Relaxed crystal structures

Zr2CO2 (R-3m), relaxed in r2SCAN+rVV10:
{"group": "R-3m", "cell": {"a": 3.297, "c": 21.685}, "sites": [["Zr", "6c", 0, 0, 0.1022], ["C", "3b", 0, 0, 0.5], ["O", "6c", 0, 0, 0.273]]}

Zr3N3SCl (R-3m), relaxed in r2SCAN+rVV10:
{"group": "R-3m", "cell": {"a": 3.608, "c": 66.179}, "sites": [["Zr", "6c", 0, 0, 0.3532], ["Zr", "6c", 0, 0, 0.7439], ["Zr", "6c", 0, 0, 0.4502], ["N", "6c", 0, 0, 0.6797], ["N", "6c", 0, 0, 0.4174], ["N", "6c", 0, 0, 0.7767], ["S", "6c", 0, 0, 0.0485], ["Cl", "6c", 0, 0, 0.144]]}

Zr3N3SF (R-3m), relaxed in r2SCAN+rVV10:
{"group": "R-3m", "cell": {"a": 3.59, "c": 59.842}, "sites": [["Zr", "6c", 0, 0, 0.6888], ["Zr", "6c", 0, 0, 0.7523], ["Zr", "6c", 0, 0, 0.4625], ["N", "6c", 0, 0, 0.3479], ["N", "6c", 0, 0, 0.4265], ["N", "6c", 0, 0, 0.7883], ["S", "6c", 0, 0, 0.0538], ["F", "6c", 0, 0, 0.1494]]}

Zr3ON2S2 (R-3m), relaxed in r2SCAN+rVV10:
{"group": "R-3m", "cell": {"a": 3.605, "c": 65.439}, "sites": [["Zr", "6c", 0, 0, 0.6868], ["Zr", "6c", 0, 0, 0.7447], ["Zr", "6c", 0, 0, 0.454], ["N", "6c", 0, 0, 0.3466], ["N", "6c", 0, 0, 0.4189], ["O", "6c", 0, 0, 0.777], ["S", "6c", 0, 0, 0.0491], ["S", "6c", 0, 0, 0.1436]]}

Zr3N3SF (R-3m), relaxed in r2SCAN+rVV10:
{"group": "R-3m", "cell": {"a": 3.62, "c": 56.834}, "sites": [["Zr", "6c", 0, 0, 0.3564], ["Zr", "6c", 0, 0, 0.423], ["Zr", "6c", 0, 0, 0.802], ["N", "6c", 0, 0, 0.682], ["N", "6c", 0, 0, 0.764], ["N", "6c", 0, 0, 0.4611], ["S", "6c", 0, 0, 0.0563], ["F", "6c", 0, 0, 0.1558]]}
